Relaxed structures from a DFT study of these cases:
- a Ge dangling bond (backed by two Ge and one O) with P in place of the Ge near the interface of HfO2 on Ge(001)
- a Ge dangling bond (backed by two Ge and one O) near the interface of HfO2 on Ge(001)

They can include metastable forms and reference structures, such as a clean host or a free molecule. Learned potentials proposed many of the starting structures, and made any amorphous part.

A periodic cell (Ge87H3Hf37O86P, charge -1, net moment 1 μB), relaxed in HSE06:
214
Lattice="11.3521 0 0 0 11.3521 0 -0.0988 -0.4446 27.7928" pbc="T T T"
Ge 8.575 0.324 0.529
Ge 0.429 2.454 0.521
Ge 8.253 5.61 0.541
Ge 5.907 8.026 0.517
P 0.08 8.348 0.467
Ge 2.643 11.317 0.642
Ge 5.113 3.248 0.699
Ge 3.324 5.044 0.709
Ge 7.123 9.922 1.667
Ge 9.969 7.069 1.766
Ge 1.233 9.745 1.942
Ge 4.193 1.35 1.957
Ge 10.064 1.436 2.035
Ge 1.503 4.095 2
Ge 6.993 4.132 2.016
Ge 4.257 6.933 1.966
Ge 11.317 5.569 3.238
Ge 8.515 8.495 3.203
Ge 5.682 11.226 3.221
Ge 2.807 8.414 3.295
Ge 8.531 2.788 3.372
Ge 11.33 11.238 3.433
Ge 2.815 2.676 3.481
Ge 5.686 5.61 3.456
Ge 7.1 1.28 4.691
Ge 1.396 6.965 4.691
Ge 7.13 7.087 4.739
Ge 4.254 9.848 4.703
Ge 4.256 4.146 4.808
Ge 9.927 4.223 4.774
Ge 9.882 9.819 4.769
Ge 1.4 1.282 4.865
Ge 5.703 2.707 6.146
Ge -0.013 8.384 6.126
Ge 8.481 -0.097 6.164
Ge 11.324 2.759 6.198
Ge 2.81 5.578 6.15
Ge 8.519 5.657 6.178
Ge 5.67 8.453 6.156
Ge 2.863 11.227 6.207
Ge 7.096 4.17 7.549
Ge 4.291 1.321 7.602
Ge 9.893 1.326 7.59
Ge 1.419 4.181 7.596
Ge 4.224 7.01 7.552
Ge 9.946 7.024 7.622
Ge 1.402 9.792 7.563
Ge 7.086 9.856 7.597
Ge 5.64 5.574 8.948
Ge -0.019 -0.125 8.961
Ge 5.689 -0.098 9.028
Ge 2.855 2.757 8.99
Ge 8.511 2.785 9
Ge 0.007 5.588 9.018
Ge 2.799 8.389 9.001
Ge 8.534 8.473 9.017
Ge 1.407 1.305 10.333
Ge 7.073 7.01 10.32
Ge 7.113 1.349 10.415
Ge 4.237 4.199 10.441
Ge 9.973 4.157 10.432
Ge 4.226 9.818 10.38
Ge 1.373 7.016 10.479
Ge 9.957 9.87 10.494
Ge 8.541 5.672 11.728
Ge 2.801 -0.097 11.751
Ge 0.036 2.664 11.817
Ge 5.674 2.747 11.811
Ge 5.634 8.369 11.752
Ge 8.583 0.021 11.877
Ge 2.747 5.558 11.883
Ge 0.008 8.45 11.972
Ge 7.28 4.092 13.086
Ge 7.055 9.9 13.057
Ge 4.157 1.357 13.164
Ge 4.205 6.966 13.233
Ge 1.325 4.124 13.306
Ge 9.896 6.992 13.346
Ge 1.48 9.919 13.341
Ge 10.044 1.333 13.422
Ge 5.917 5.632 14.291
Ge 5.512 -0.186 14.423
Ge 10.8 5.073 14.526
Ge 8.194 8.357 14.534
Ge 9.087 3.288 14.564
Ge 3.194 8.726 14.618
Ge 2.613 2.525 14.683
O 6.781 7.209 14.683
Ge 0.263 0.068 14.917
O 4.386 9.996 15.21
H 6.329 0.473 15.55
O 1.469 1.33 15.516
O 5.88 5.184 15.996
H 11.248 5.316 15.956
O 3.53 2.831 16.111
O 8.615 3.026 16.241
O 2.609 8.431 16.212
O 7.99 8.807 16.233
O 3.016 5.603 16.349
O 10.893 10.755 16.34
O 8.473 5.932 16.668
Hf 6.584 7.106 16.842
O 0.055 7.869 16.983
O 4.965 8.056 17.167
O 4.317 0.54 17.343
Hf 1.843 6.875 17.409
O 8.109 0.489 17.525
O 5.762 3.007 17.504
Hf 7.465 4.167 17.467
Hf 3.968 4.363 17.549
Hf 4.034 9.8 17.542
O 2.085 10.633 17.498
Hf 2.411 1.28 17.734
O 0.262 5.61 17.903
Hf 6.21 1.082 17.969
Hf 0.264 9.669 18.032
O 2.187 3.305 18.098
O 6.107 10.282 18.129
Hf 9.837 6.674 18.156
Hf 8.177 9.808 18.158
O 5.836 5.607 18.342
O 7.572 7.712 18.518
O 0.471 1.199 18.586
Hf 9.721 1.525 18.584
O 9.848 8.595 18.699
O 2.792 5.644 18.884
O 1.883 8.301 18.868
O 8.015 2.713 18.968
O 10.438 3.469 18.971
O 8.313 5.25 18.959
O 9.85 10.87 18.952
Hf 0.895 4.245 19.285
O 3.961 9.872 19.557
O 2.861 1.111 19.759
O 5.729 0.95 19.858
O 4.229 3.743 19.851
Hf 6.765 6.441 19.915
O 0.698 10.218 20.005
O 7.7 10.187 20.122
O 10.232 6.137 20.162
Hf 9.06 4.038 20.471
O 5.938 8.153 20.508
O 10.029 1.415 20.649
Hf 5.719 10.232 20.605
Hf 0.966 0.838 20.673
Hf 2.423 9.101 20.723
O 1.227 2.861 20.83
Hf 3.394 5.422 20.84
Hf 4.41 2.077 20.895
O 1.242 5.427 20.998
Hf 9.473 10.464 21.046
O 7.831 5.448 21.319
O 3.335 7.345 21.328
O 5.355 5.779 21.453
O 10.444 3.97 21.935
Hf 10.981 6.728 21.933
O 9.494 8.608 21.878
O 4.157 9.548 22.031
O 2.019 10.839 21.996
O 8.053 3.052 22.059
O 0.884 8.32 22.082
O 5.414 0.318 22.224
O 10.922 -0.126 22.341
O 8.351 0.198 22.403
Hf 5.141 7.761 22.392
O 3.212 1.747 22.482
O 5.332 3.16 22.46
O 3.047 4.377 22.516
Hf 1.023 3.904 22.624
Hf 6.744 4.523 22.748
O 6.721 9.244 22.687
Hf 9.629 1.92 22.831
Hf 3.644 -0.12 23.312
O 9.535 6.448 23.345
O 6.751 6.706 23.35
O 0.313 2.101 23.419
Hf 0.639 9.87 23.41
O 0.673 5.738 23.513
Hf 8.358 8.191 23.61
Hf 6.774 -0.17 23.772
Hf 3.877 3.2 23.971
O 4.627 7.519 24.334
O 2.451 9.853 24.3
O 9.492 3.402 24.449
O 10.364 9.033 24.363
O 5.002 10.44 24.63
O 9.143 1.006 24.723
O 6.566 1.682 24.671
O 1.896 3.699 24.653
O 7.338 4.558 24.716
O 4.87 4.753 24.756
O 7.961 9.87 24.843
O 3.112 1.399 24.916
O 0.309 -0.108 25.044
Hf 9.356 5.379 25.073
Hf 1.141 1.74 25.242
Hf 6.08 6.329 25.29
O 8.1 7.011 25.426
Hf 1.458 5.733 25.46
Hf 9.751 10.589 25.469
Hf 3.676 8.865 25.584
Hf 8.055 2.509 25.656
O 2.214 7.513 25.686
O 10.995 5.742 26.125
O -0.066 2.502 26.69
O 5.231 7.805 26.669
O 8.616 4.254 26.906
O 2.578 4.941 26.945
H 5.409 2.447 27.048
O 7.969 1.182 27.244
O 3.386 9.934 27.261
O 9.622 10.26 27.389
O 1.538 0.808 27.646
O 6.764 6.147 27.672

A periodic cell (Ge87H3Hf37O86P, charge -2), relaxed in HSE06:
214
Lattice="11.3521 0 0 0 11.3521 0 -0.0988 -0.4446 27.7928" pbc="T T T"
Ge 0.398 2.43 0.52
P 0.206 8.159 0.464
Ge 8.493 0.363 0.585
Ge 8.197 5.63 0.607
Ge 5.834 8.01 0.564
Ge 5.067 3.26 0.727
Ge 3.269 5.054 0.665
Ge 2.565 11.273 0.69
Ge 9.981 7.113 1.726
Ge 7.079 9.914 1.688
Ge 1.139 9.665 1.908
Ge 4.145 1.335 1.953
Ge 1.447 4.118 1.97
Ge 4.163 6.931 1.986
Ge 10.021 1.458 2.061
Ge 6.943 4.135 2.06
Ge 11.234 5.565 3.224
Ge 8.496 8.481 3.19
Ge 5.639 11.223 3.235
Ge 2.752 8.449 3.311
Ge 8.498 2.802 3.412
Ge 11.306 11.223 3.405
Ge 2.771 2.692 3.456
Ge 5.627 5.625 3.473
Ge 7.067 1.272 4.697
Ge 1.356 6.949 4.666
Ge 7.108 7.089 4.742
Ge 4.237 9.83 4.729
Ge 1.373 1.278 4.847
Ge 4.211 4.14 4.81
Ge 9.92 4.215 4.811
Ge 9.852 9.82 4.758
Ge 5.674 2.708 6.144
Ge 2.768 5.576 6.143
Ge 11.315 8.378 6.11
Ge 11.31 2.74 6.213
Ge 8.498 5.656 6.186
Ge 5.667 8.453 6.176
Ge 2.848 11.236 6.202
Ge 8.46 11.248 6.162
Ge 7.073 4.169 7.546
Ge 4.205 6.996 7.536
Ge 1.383 9.791 7.544
Ge 4.275 1.324 7.608
Ge 9.876 1.312 7.59
Ge 1.398 4.18 7.606
Ge 9.93 7.031 7.624
Ge 7.085 9.853 7.612
Ge 5.626 5.577 8.948
Ge 5.694 -0.09 9.03
Ge 11.318 -0.133 8.954
Ge 2.847 2.767 8.995
Ge 8.501 2.785 8.988
Ge -0.011 5.595 9.028
Ge 2.787 8.383 8.973
Ge 8.534 8.476 9.036
Ge 1.39 1.306 10.314
Ge 7.07 7.004 10.326
Ge 4.232 9.796 10.341
Ge 7.127 1.357 10.423
Ge 4.238 4.202 10.447
Ge 9.95 4.157 10.432
Ge 1.376 7.025 10.474
Ge 9.966 9.87 10.508
Ge 2.804 -0.119 11.681
Ge 8.521 5.66 11.749
Ge 5.637 8.375 11.748
Ge 0.031 2.675 11.804
Ge 5.684 2.751 11.813
Ge 8.61 0.032 11.894
Ge 2.752 5.573 11.88
Ge 0.023 8.46 11.983
Ge 4.145 1.321 13.082
Ge 7.253 4.099 13.137
Ge 7.059 9.917 13.052
Ge 4.205 6.987 13.237
Ge 1.329 4.13 13.282
Ge 9.904 6.996 13.339
Ge 1.511 9.958 13.322
Ge 10.075 1.359 13.449
Ge 5.893 5.661 14.334
Ge 5.519 -0.15 14.401
Ge 10.815 5.078 14.519
Ge 8.205 8.372 14.518
Ge 2.69 2.557 14.592
Ge 9.094 3.305 14.585
Ge 3.209 8.76 14.61
O 6.819 7.204 14.725
Ge 0.385 0.149 14.919
O 4.433 10.006 15.226
H 6.301 0.588 15.497
O 1.605 1.392 15.545
O 3.898 3.061 15.696
H 11.263 5.307 15.95
O 5.878 5.269 16.059
O 3.073 5.585 16.135
O 2.662 8.406 16.205
O 8.043 8.814 16.226
O 8.662 3.064 16.269
O 11.087 10.725 16.328
O 8.534 5.945 16.73
Hf 6.708 7.137 16.891
O 0.196 7.715 16.901
Hf 4.143 4.351 17.293
Hf 2 6.74 17.343
O 5.032 8.009 17.261
O 4.376 0.687 17.439
O 5.896 3.035 17.445
O 2.26 10.612 17.389
Hf 4.22 9.806 17.514
O 8.271 0.529 17.577
Hf 7.597 4.214 17.56
O 2.367 3.228 17.837
Hf 0.565 9.506 17.849
O 6.216 10.378 17.759
Hf 2.463 1.188 17.876
Hf 6.302 1.137 18.021
O 0.391 5.545 17.962
Hf 9.992 6.783 18.129
Hf 8.265 9.882 18.131
O 9.99 8.849 18.341
O 6.069 5.609 18.404
O 0.458 1.297 18.629
O 7.731 7.762 18.572
Hf 9.713 1.545 18.73
O 3.108 5.601 18.681
O 2.037 8.214 18.796
O 10.422 3.502 18.945
O 7.969 2.699 19.026
Hf 0.985 3.99 19.122
O 8.53 5.261 19.074
O 9.772 -0.311 19.47
O 4.084 9.843 19.56
O 4.286 3.608 19.828
O 0.935 10.222 19.779
O 5.76 0.852 19.902
O 2.837 1.042 19.852
Hf 6.941 6.476 19.979
O 7.558 10.101 20.045
O 10.389 6.752 20.061
Hf 9.1 3.938 20.567
O 5.972 8.115 20.601
Hf 0.833 0.733 20.697
O 1.427 5.236 20.699
Hf 3.488 5.345 20.676
Hf 2.439 9.05 20.672
O 9.924 1.865 20.845
O 1.149 2.75 20.81
Hf 5.683 10.195 20.795
Hf 4.427 2.006 20.924
O 3.339 7.268 21.272
Hf 9.151 10.322 21.255
O 7.901 5.425 21.407
O 5.411 5.734 21.445
O 10.539 4.569 21.793
Hf 10.84 6.746 21.965
O 0.836 8.351 22.024
O 9.322 8.466 21.963
O 1.942 10.835 22.021
O 4.072 9.485 22.084
O 10.809 -0.194 22.183
O 8.091 3.1 22.229
O 5.35 0.282 22.332
O 3.091 4.324 22.408
Hf 5.063 7.67 22.402
O 8.188 0.21 22.477
O 3.195 1.722 22.501
O 5.362 3.103 22.464
Hf 1.058 3.982 22.474
O 6.677 9.275 22.736
Hf 6.693 4.542 22.797
Hf 9.504 1.84 22.949
O 0.177 2.21 23.318
Hf 3.547 -0.129 23.367
O 0.838 5.841 23.393
O 6.7 6.69 23.409
Hf 0.589 9.845 23.374
O 9.509 6.434 23.511
Hf 8.265 8.115 23.754
Hf 3.851 3.174 23.929
Hf 6.67 -0.191 23.951
O 10.309 9.037 24.35
O 2.348 9.847 24.345
O 4.59 7.528 24.364
O 9.411 3.316 24.546
O 1.863 3.703 24.535
O 4.83 4.773 24.643
O 4.909 10.427 24.704
O 8.89 0.918 24.795
O 6.374 1.688 24.766
O 7.258 4.519 24.788
O 0.166 -0.013 24.904
O 3.003 1.382 24.909
O 7.883 9.807 24.948
Hf 1.043 1.816 25.151
Hf 9.28 5.306 25.177
Hf 1.468 5.722 25.387
Hf 5.993 6.304 25.359
O 8.01 6.963 25.524
Hf 9.7 10.564 25.505
Hf 3.604 8.851 25.634
Hf 7.891 2.508 25.741
O 2.162 7.508 25.693
O 11.01 5.625 26.041
O -0.069 2.493 26.676
O 5.148 7.781 26.708
O 2.656 4.882 26.828
O 8.546 4.235 26.974
H 5.387 2.497 27.068
O 7.819 1.232 27.337
O 3.331 9.925 27.287
O 9.568 10.372 27.412
O 1.457 0.744 27.674
O 6.666 6.112 27.706
